Relaxed crystal structures

MnFe2O4 (Fd-3m), relaxed in r2SCAN+U+rVV10:
{"group": "Fd-3m", "origin": 2, "cell": {"a": 8.508}, "sites": [["Mn", "8a", 0.125, 0.125, 0.125], ["Fe", "16d", 0.5, 0.5, 0.5], ["O", "32e", 0.2611, 0.2611, 0.2611]]}

MnO (P63mc), relaxed in r2SCAN+U+rVV10:
{"group": "P6_3mc", "cell": {"a": 3.349, "c": 5.416}, "sites": [["Mn", "2b", "1/3", "2/3", 0], ["O", "2b", "1/3", "2/3", 0.3776]]}

CoMnO2 (Pna21), relaxed in r2SCAN+U+rVV10:
{"group": "Pna2_1", "cell": {"a": 5.731, "b": 6.544, "c": 5.325}, "sites": [["Mn", "4a", 0.093, 0.1225, 0], ["Co", "4a", 0.0821, 0.6258, -0.0008], ["O", "4a", 0.0888, 0.1291, 0.3847], ["O", "4a", 0.0727, 0.6224, 0.3717]]}

CoO (P63mc), relaxed in r2SCAN+U+rVV10:
{"group": "P6_3mc", "cell": {"a": 3.235, "c": 5.218}, "sites": [["Co", "2b", "1/3", "2/3", 0], ["O", "2b", "1/3", "2/3", 0.3798]]}
